Relaxed surfaces of Y2V2O7 (Fd-3m)

Miller indices refer to the conventional cell with roughly a = 10.0 Å. A slab's termination, or an adsorbate's site, needn't be the most stable one. Unless it was free, the lattice is the bulk crystal's, which may come from another functional.

A (110) slab (84 O, 24 V and 24 Y atoms, net moment 24 μB), relaxed in RPBE with the first 44 atoms held:
132
Lattice="12.418 0 0 4.1393 11.7078 0 0 0 24.6047" pbc="T T F"
V 0 0 11.235
Y 6.209 0 11.235
O 4.139 0.732 11.235
O 10.744 1.012 11.235
O 6.605 2.475 11.235
Y 4.139 2.927 11.235
V 10.348 2.927 11.235
O 1.674 3.379 11.235
O 9.953 4.842 11.235
O 4.139 5.122 11.235
Y 2.07 5.854 11.235
V 8.279 5.854 11.235
O 12.418 6.586 11.235
O 6.605 6.865 11.235
O 14.883 8.329 11.235
V 6.209 8.781 11.235
Y 12.418 8.781 11.235
O 9.953 9.233 11.235
O 5.813 10.696 11.235
O 12.418 10.976 11.235
O 0.837 1.012 12.684
O 9.116 2.475 12.684
O 11.581 3.379 12.684
O 7.442 4.842 12.684
O 9.116 6.865 12.684
O 4.976 8.329 12.684
O 7.442 9.233 12.684
O 15.72 10.696 12.684
Y 3.105 0 13.027
Y 9.314 0 13.027
V 1.035 2.927 13.027
V 7.244 2.927 13.027
Y 5.174 5.854 13.027
Y 11.383 5.854 13.027
V 3.105 8.781 13.027
V 9.314 8.781 13.027
O 7.046 1.012 13.37
O 2.907 2.475 13.37
O 5.372 3.379 13.37
O 13.651 4.842 13.37
O 2.907 6.865 13.37
O 11.185 8.329 13.37
O 13.651 9.233 13.37
O 9.511 10.696 13.37
O 5.038 1.367 7.241
O 3.241 4.487 7.241
O 13.317 7.221 7.241
O 11.519 10.341 7.241
O 10.372 0.746 7.629
O 12.742 2.423 7.645
O 7.954 3.427 7.644
O 10.326 5.104 7.629
O 6.233 6.601 7.629
O 8.604 8.277 7.645
O 3.816 9.282 7.645
O 6.187 10.959 7.629
V 6.207 0.001 7.793
V 4.139 2.929 7.793
V 14.486 5.855 7.793
V 12.417 8.783 7.793
Y 0.002 0.001 7.864
Y 10.35 2.925 7.864
Y 8.28 5.855 7.864
Y 6.208 8.78 7.864
O 7.19 0.903 9.029
O 2.96 2.303 9.029
O 5.32 3.552 9.026
O 13.504 4.949 9.025
O 3.051 6.757 9.029
O 11.239 8.157 9.029
O 13.599 9.406 9.026
O 9.365 10.802 9.026
V 13.361 2.862 9.258
V 7.337 2.992 9.256
V 9.221 8.716 9.257
V 3.197 8.846 9.256
Y 9.438 0.088 9.471
Y 11.258 5.766 9.471
Y 5.299 5.942 9.471
Y 7.119 11.619 9.471
O 0.847 0.989 9.759
O 9.134 2.458 9.758
O 11.563 3.39 9.76
O 7.438 4.863 9.759
O 9.126 6.843 9.758
O 4.994 8.312 9.758
O 7.424 9.244 9.759
O 15.716 10.717 9.759
Y 10.324 2.848 14.66
Y 8.361 5.851 14.661
Y 6.185 8.702 14.661
Y 4.222 11.705 14.661
O 4.472 1.055 14.792
O 3.724 4.916 14.791
V 14.377 5.751 14.849
O 12.75 6.908 14.79
V 12.552 8.851 14.85
O 12.003 10.77 14.792
O 10.361 0.535 14.904
V 4.273 2.998 14.85
O 10.529 5.045 14.904
O 6.221 6.39 14.904
O 6.39 10.899 14.904
V 10.238 11.605 14.851
O 12.591 2.393 15.025
O 8.035 3.562 15.026
O 8.451 8.247 15.026
O 3.896 9.416 15.025
O 5.295 3.479 16.163
O 13.582 4.948 16.162
O 13.574 9.332 16.162
O 9.442 10.803 16.163
Y 3.354 0.234 16.497
O 7.118 1.06 16.505
O 2.837 2.425 16.507
Y 4.871 5.696 16.497
Y 11.633 6.086 16.497
O 2.978 6.915 16.506
O 11.116 8.278 16.506
Y 13.151 11.549 16.497
V 1.051 2.346 16.644
V 7.788 2.717 16.644
V 9.33 8.198 16.644
V 3.648 8.572 16.644
O 1.007 0.594 16.828
O 9.454 2.175 16.829
O 9.285 6.447 16.829
O 5.314 8.03 16.829
O 12.704 3.048 17.903
O 7.381 3.67 17.905
O 8.566 8.9 17.904
O 15.659 9.529 17.902

A (110) slab (84 O, 24 V and 24 Y atoms, net moment 24 μB), relaxed in RPBE with the first 64 atoms held:
132
Lattice="12.418 0 0 4.1393 11.7078 0 0 0 24.6047" pbc="T T F"
O 5.038 1.367 5.991
O 3.241 4.487 5.991
O 13.317 7.221 5.991
O 11.519 10.341 5.991
O 10.372 0.746 6.379
O 12.742 2.423 6.395
O 7.954 3.427 6.394
O 10.326 5.104 6.379
O 6.233 6.601 6.379
O 8.604 8.277 6.395
O 3.816 9.282 6.395
O 6.187 10.959 6.379
V 6.207 0.001 6.543
V 4.139 2.929 6.543
V 14.486 5.855 6.543
V 12.417 8.783 6.543
Y 0.002 0.001 6.614
Y 10.35 2.925 6.614
Y 8.28 5.855 6.614
Y 6.208 8.78 6.614
O 7.19 0.903 7.779
O 2.96 2.303 7.779
O 5.32 3.552 7.776
O 13.504 4.949 7.775
O 3.051 6.757 7.779
O 11.239 8.157 7.779
O 13.599 9.406 7.776
O 9.365 10.802 7.776
V 13.361 2.862 8.008
V 7.337 2.992 8.006
V 9.221 8.716 8.007
V 3.197 8.846 8.006
Y 9.438 0.088 8.221
Y 11.258 5.766 8.221
Y 5.299 5.942 8.221
Y 7.119 11.619 8.221
O 0.847 0.989 8.509
O 9.134 2.458 8.508
O 11.563 3.39 8.51
O 7.438 4.863 8.509
O 9.126 6.843 8.508
O 4.994 8.312 8.508
O 7.424 9.244 8.509
O 15.716 10.717 8.509
V 0 0 9.985
Y 6.209 0 9.985
O 4.139 0.732 9.985
O 10.744 1.012 9.985
O 6.605 2.475 9.985
Y 4.139 2.927 9.985
V 10.348 2.927 9.985
O 1.674 3.379 9.985
O 9.953 4.842 9.985
O 4.139 5.122 9.985
Y 2.07 5.854 9.985
V 8.279 5.854 9.985
O 12.418 6.586 9.985
O 6.605 6.865 9.985
O 14.883 8.329 9.985
V 6.209 8.781 9.985
Y 12.418 8.781 9.985
O 9.953 9.233 9.985
O 5.813 10.696 9.985
O 12.418 10.976 9.985
O 0.86 0.99 11.558
O 9.128 2.446 11.558
O 11.618 3.38 11.582
O 7.429 4.808 11.582
O 9.139 6.844 11.558
O 4.989 8.3 11.558
O 7.478 9.234 11.582
O 15.707 10.662 11.582
V 1.088 2.941 11.662
V 7.213 2.882 11.662
V 15.492 8.736 11.662
V 9.366 8.795 11.662
Y 5.31 5.745 11.785
Y 11.44 5.689 11.785
Y 7.301 11.543 11.785
Y 13.589 11.599 11.785
O 5.229 3.425 12.024
O 13.655 4.992 12.024
O 13.508 9.279 12.024
O 9.515 10.846 12.024
O 6.921 1.292 12.358
O 2.684 2.686 12.358
O 2.782 7.146 12.357
O 10.962 8.54 12.358
Y 0.104 0.052 13.549
O 4.393 1.12 13.517
Y 10.265 2.846 13.549
O 3.689 5.012 13.517
Y 8.383 5.906 13.549
O 12.672 6.974 13.517
Y 6.125 8.7 13.549
O 11.967 10.866 13.517
V 4.222 3.061 13.646
V 14.334 5.82 13.645
V 12.501 8.915 13.646
V 10.194 11.674 13.646
O 10.334 0.543 13.707
O 10.531 5.073 13.707
O 6.194 6.397 13.707
O 6.392 10.927 13.707
O 12.483 2.391 14.006
O 8.073 3.663 14.007
O 8.344 8.244 14.007
O 3.934 9.517 14.007
O 5.289 3.55 14.892
O 13.517 4.978 14.892
O 13.568 9.404 14.892
O 9.377 10.832 14.892
Y 3.326 0.309 15.278
O 7.036 1.091 15.272
O 2.835 2.511 15.272
Y 4.809 5.748 15.278
Y 11.605 6.162 15.278
O 2.897 6.944 15.272
O 11.114 8.364 15.272
Y 13.088 11.602 15.278
V 1.048 2.39 15.518
V 7.746 2.735 15.519
V 9.327 8.244 15.519
V 3.606 8.589 15.519
O 1.074 0.629 15.721
O 9.398 2.124 15.722
O 9.353 6.482 15.722
O 5.258 7.978 15.722
O 12.785 3.114 16.809
O 7.29 3.618 16.81
O 8.647 8.968 16.81
O 15.569 9.472 16.81

A (110) slab (84 O, 24 V and 24 Y atoms, net moment 24 μB), relaxed in RPBE with the first 68 atoms held:
132
Lattice="12.418 0 0 4.1393 11.7078 0 0 0 24.6047" pbc="T T F"
O 12.704 3.048 5.452
O 7.381 3.67 5.45
O 8.566 8.9 5.451
O 15.659 9.529 5.453
O 1.007 0.594 6.526
O 9.454 2.175 6.526
O 9.285 6.447 6.525
O 5.314 8.03 6.525
V 1.051 2.346 6.711
V 7.788 2.717 6.71
V 9.33 8.198 6.71
V 3.648 8.572 6.711
O 7.118 1.06 6.849
O 2.837 2.425 6.848
O 2.978 6.915 6.849
O 11.116 8.278 6.849
Y 3.354 0.234 6.858
Y 4.871 5.696 6.858
Y 11.633 6.086 6.858
Y 13.151 11.549 6.858
O 5.295 3.479 7.191
O 13.582 4.948 7.193
O 13.574 9.332 7.192
O 9.442 10.803 7.191
O 12.591 2.393 8.329
O 8.035 3.562 8.328
O 8.451 8.247 8.329
O 3.896 9.416 8.329
O 10.361 0.535 8.451
V 4.273 2.998 8.504
O 10.529 5.045 8.451
V 14.377 5.751 8.505
O 6.221 6.39 8.451
V 12.552 8.851 8.505
O 6.39 10.899 8.451
V 10.238 11.605 8.504
O 4.472 1.055 8.563
O 3.724 4.916 8.564
O 12.75 6.908 8.564
O 12.003 10.77 8.563
Y 10.324 2.848 8.694
Y 8.361 5.851 8.694
Y 6.185 8.702 8.694
Y 4.222 11.705 8.694
O 7.046 1.012 9.985
O 2.907 2.475 9.985
O 5.372 3.379 9.985
O 13.651 4.842 9.985
O 2.907 6.865 9.985
O 11.185 8.329 9.985
O 13.651 9.233 9.985
O 9.511 10.696 9.985
Y 3.105 0 10.327
Y 9.314 0 10.327
V 1.035 2.927 10.327
V 7.244 2.927 10.327
Y 5.174 5.854 10.327
Y 11.383 5.854 10.327
V 3.105 8.781 10.327
V 9.314 8.781 10.327
O 0.837 1.012 10.67
O 9.116 2.475 10.67
O 11.581 3.379 10.67
O 7.442 4.842 10.67
O 9.116 6.865 10.67
O 4.976 8.329 10.67
O 7.442 9.233 10.67
O 15.72 10.696 10.67
Y 6.249 0.152 12.01
Y 3.978 2.939 12.012
Y 14.528 6.007 12.01
Y 12.258 8.793 12.012
O 4.127 0.732 12.116
O 10.713 0.99 12.107
V 10.356 2.939 12.092
O 9.982 4.863 12.108
O 4.142 5.133 12.115
V 8.265 5.85 12.092
O 12.405 6.586 12.116
O 6.574 6.844 12.107
V 6.217 8.793 12.092
O 5.843 10.717 12.107
O 12.421 10.987 12.115
V 16.543 11.704 12.092
O 6.576 2.464 12.213
O 1.694 3.405 12.211
O 14.853 8.317 12.212
O 9.973 9.258 12.211
O 0.841 0.992 13.586
O 9.131 2.463 13.585
O 11.561 3.377 13.588
O 7.447 4.859 13.587
O 9.12 6.846 13.586
O 4.991 8.317 13.586
O 7.422 9.231 13.588
O 15.726 10.713 13.588
Y 9.439 0.083 13.881
Y 11.262 5.762 13.883
Y 5.299 5.937 13.881
Y 7.123 11.616 13.883
V 13.35 2.861 14.092
V 7.337 3 14.087
V 9.211 8.715 14.092
V 3.198 8.854 14.088
O 7.196 0.875 14.358
O 2.981 2.287 14.358
O 5.334 3.603 14.433
O 13.449 4.949 14.436
O 3.057 6.729 14.358
O 11.259 8.14 14.359
O 13.613 9.457 14.433
O 9.31 10.803 14.436
Y 0.004 0.009 15.484
Y 10.333 2.924 15.484
Y 8.282 5.862 15.484
Y 6.196 8.778 15.484
V 4.143 2.931 15.572
V 14.48 5.85 15.572
V 12.422 8.785 15.572
V 10.341 11.704 15.572
O 10.374 0.75 15.721
O 12.749 2.413 15.706
O 7.96 3.418 15.704
O 10.319 5.102 15.721
O 6.234 6.604 15.721
O 8.609 8.266 15.706
O 3.82 9.271 15.705
O 6.18 10.956 15.721
O 5.054 1.389 16.141
O 3.21 4.476 16.143
O 13.333 7.243 16.142
O 11.489 10.33 16.143

A (110) slab with S added as an adsorbate (84 O, 1 S, 24 V and 24 Y atoms, net moment 22 μB), relaxed in RPBE with the first 68 atoms held:
133
Lattice="12.418 0 0 4.1393 11.7078 0 0 0 24.6047" pbc="T T F"
O 12.704 3.048 5.452
O 7.381 3.67 5.45
O 8.566 8.9 5.451
O 15.659 9.529 5.453
O 1.007 0.594 6.526
O 9.454 2.175 6.526
O 9.285 6.447 6.525
O 5.314 8.03 6.525
V 1.051 2.346 6.711
V 7.788 2.717 6.71
V 9.33 8.198 6.71
V 3.648 8.572 6.711
O 7.118 1.06 6.849
O 2.837 2.425 6.848
O 2.978 6.915 6.849
O 11.116 8.278 6.849
Y 3.354 0.234 6.858
Y 4.871 5.696 6.858
Y 11.633 6.086 6.858
Y 13.151 11.549 6.858
O 5.295 3.479 7.191
O 13.582 4.948 7.193
O 13.574 9.332 7.192
O 9.442 10.803 7.191
O 12.591 2.393 8.329
O 8.035 3.562 8.328
O 8.451 8.247 8.329
O 3.896 9.416 8.329
O 10.361 0.535 8.451
V 4.273 2.998 8.504
O 10.529 5.045 8.451
V 14.377 5.751 8.505
O 6.221 6.39 8.451
V 12.552 8.851 8.505
O 6.39 10.899 8.451
V 10.238 11.605 8.504
O 4.472 1.055 8.563
O 3.724 4.916 8.564
O 12.75 6.908 8.564
O 12.003 10.77 8.563
Y 10.324 2.848 8.694
Y 8.361 5.851 8.694
Y 6.185 8.702 8.694
Y 4.222 11.705 8.694
O 7.046 1.012 9.985
O 2.907 2.475 9.985
O 5.372 3.379 9.985
O 13.651 4.842 9.985
O 2.907 6.865 9.985
O 11.185 8.329 9.985
O 13.651 9.233 9.985
O 9.511 10.696 9.985
Y 3.105 0 10.327
Y 9.314 0 10.327
V 1.035 2.927 10.327
V 7.244 2.927 10.327
Y 5.174 5.854 10.327
Y 11.383 5.854 10.327
V 3.105 8.781 10.327
V 9.314 8.781 10.327
O 0.837 1.012 10.67
O 9.116 2.475 10.67
O 11.581 3.379 10.67
O 7.442 4.842 10.67
O 9.116 6.865 10.67
O 4.976 8.329 10.67
O 7.442 9.233 10.67
O 15.72 10.696 10.67
Y 6.211 0.052 11.964
Y 4.041 2.933 11.97
Y 2.107 5.96 11.997
Y 12.24 8.783 11.979
O 4.1 0.728 12.146
O 10.721 0.995 12.083
V 10.366 2.941 12.084
O 9.969 4.862 12.114
O 4.157 5.126 12.122
V 8.245 5.851 12.093
O 12.406 6.562 12.143
O 6.545 6.822 12.113
V 6.217 8.765 12.101
O 9.969 9.269 12.102
O 5.838 10.702 12.121
O 12.411 10.975 12.085
V 4.139 11.7 12.084
O 14.843 8.317 12.235
O 6.517 2.44 12.274
O 1.785 3.469 12.389
O 0.852 1.003 13.605
O 9.125 2.474 13.563
O 11.573 3.38 13.607
O 7.375 4.83 13.598
O 9.047 6.818 13.626
O 4.947 8.266 13.592
O 7.379 9.169 13.634
O 15.733 10.714 13.572
Y 9.481 0.111 13.805
Y 11.199 5.729 13.883
Y 5.248 5.89 13.925
Y 7.08 11.568 13.895
V 7.327 2.98 14.045
V 3.176 8.843 14.021
V 13.342 2.84 14.176
V 9.125 8.639 14.199
O 7.255 0.763 14.339
O 11.172 8.183 14.282
O 9.353 10.708 14.316
O 2.965 6.72 14.391
O 13.509 9.515 14.375
O 5.284 3.547 14.594
O 2.961 2.144 14.72
O 13.33 4.988 14.738
Y 10.319 2.903 15.507
Y 8.202 5.735 15.53
Y 6.05 8.743 15.526
V 12.299 8.887 15.476
V 10.411 11.543 15.462
Y 16.532 11.698 15.51
O 10.341 0.725 15.691
O 12.68 2.375 15.749
V 4.362 2.525 15.736
O 7.948 3.366 15.692
O 10.263 5.081 15.718
V 14.196 6.216 15.662
O 6.207 6.586 15.732
O 3.752 9.265 15.682
O 6.14 10.904 15.722
O 8.61 8.257 15.789
O 5.195 0.983 16.263
O 13.029 7.483 16.292
O 11.411 10.258 16.262
O 2.524 5.652 16.957
S 3.944 3.398 17.543

A (110) slab (84 O, 24 V and 24 Y atoms, net moment 24 μB), relaxed in RPBE with the first 68 atoms held:
132
Lattice="12.418 0 0 4.1393 11.7078 0 0 0 24.6047" pbc="T T F"
O 12.704 3.048 5.452
O 7.381 3.67 5.45
O 8.566 8.9 5.451
O 15.659 9.529 5.453
O 1.007 0.594 6.526
O 9.454 2.175 6.526
O 9.285 6.447 6.525
O 5.314 8.03 6.525
V 1.051 2.346 6.711
V 7.788 2.717 6.71
V 9.33 8.198 6.71
V 3.648 8.572 6.711
O 7.118 1.06 6.849
O 2.837 2.425 6.848
O 2.978 6.915 6.849
O 11.116 8.278 6.849
Y 3.354 0.234 6.858
Y 4.871 5.696 6.858
Y 11.633 6.086 6.858
Y 13.151 11.549 6.858
O 5.295 3.479 7.191
O 13.582 4.948 7.193
O 13.574 9.332 7.192
O 9.442 10.803 7.191
O 12.591 2.393 8.329
O 8.035 3.562 8.328
O 8.451 8.247 8.329
O 3.896 9.416 8.329
O 10.361 0.535 8.451
V 4.273 2.998 8.504
O 10.529 5.045 8.451
V 14.377 5.751 8.505
O 6.221 6.39 8.451
V 12.552 8.851 8.505
O 6.39 10.899 8.451
V 10.238 11.605 8.504
O 4.472 1.055 8.563
O 3.724 4.916 8.564
O 12.75 6.908 8.564
O 12.003 10.77 8.563
Y 10.324 2.848 8.694
Y 8.361 5.851 8.694
Y 6.185 8.702 8.694
Y 4.222 11.705 8.694
O 7.046 1.012 9.985
O 2.907 2.475 9.985
O 5.372 3.379 9.985
O 13.651 4.842 9.985
O 2.907 6.865 9.985
O 11.185 8.329 9.985
O 13.651 9.233 9.985
O 9.511 10.696 9.985
Y 3.105 0 10.327
Y 9.314 0 10.327
V 1.035 2.927 10.327
V 7.244 2.927 10.327
Y 5.174 5.854 10.327
Y 11.383 5.854 10.327
V 3.105 8.781 10.327
V 9.314 8.781 10.327
O 0.837 1.012 10.67
O 9.116 2.475 10.67
O 11.581 3.379 10.67
O 7.442 4.842 10.67
O 9.116 6.865 10.67
O 4.976 8.329 10.67
O 7.442 9.233 10.67
O 15.72 10.696 10.67
Y 6.232 0.095 11.988
Y 4.082 2.928 11.951
Y 14.534 5.99 12.001
Y 12.252 8.792 11.996
O 4.109 0.721 12.137
O 10.714 0.993 12.095
V 10.36 2.935 12.081
O 9.975 4.866 12.102
O 4.157 5.124 12.121
V 8.257 5.849 12.089
O 12.41 6.575 12.129
O 6.553 6.827 12.109
V 6.218 8.775 12.091
O 5.836 10.703 12.107
O 12.421 10.985 12.1
V 16.551 11.701 12.08
O 6.503 2.441 12.25
O 14.847 8.31 12.234
O 9.983 9.28 12.19
O 1.773 3.44 12.38
O 0.848 1.003 13.587
O 9.127 2.486 13.574
O 11.571 3.385 13.588
O 7.413 4.847 13.603
O 9.083 6.837 13.597
O 4.971 8.289 13.594
O 7.4 9.196 13.609
O 15.736 10.721 13.584
Y 9.462 0.114 13.84
Y 11.209 5.755 13.866
Y 5.28 5.923 13.897
Y 7.095 11.562 13.877
V 3.196 8.868 14.05
V 13.337 2.854 14.097
V 7.344 3.008 14.099
V 9.172 8.684 14.142
O 7.246 0.801 14.377
O 3.014 6.704 14.38
O 11.228 8.148 14.355
O 13.55 9.501 14.396
O 9.314 10.752 14.454
O 5.329 3.58 14.568
O 13.346 5.013 14.624
O 3.002 2.106 14.658
Y 12.416 0.027 15.497
Y 10.353 2.923 15.501
Y 8.25 5.828 15.509
Y 6.126 8.754 15.511
V 12.379 8.843 15.534
V 4.386 2.532 15.645
V 14.302 6.086 15.631
V 10.425 11.586 15.56
O 10.361 0.746 15.708
O 12.713 2.401 15.718
O 7.958 3.393 15.723
O 10.29 5.099 15.716
O 6.212 6.586 15.736
O 8.597 8.244 15.744
O 3.775 9.258 15.691
O 6.152 10.92 15.727
O 13.229 7.414 16.303
O 11.493 10.267 16.257
O 5.271 1.144 16.401
O 2.713 5.219 16.725
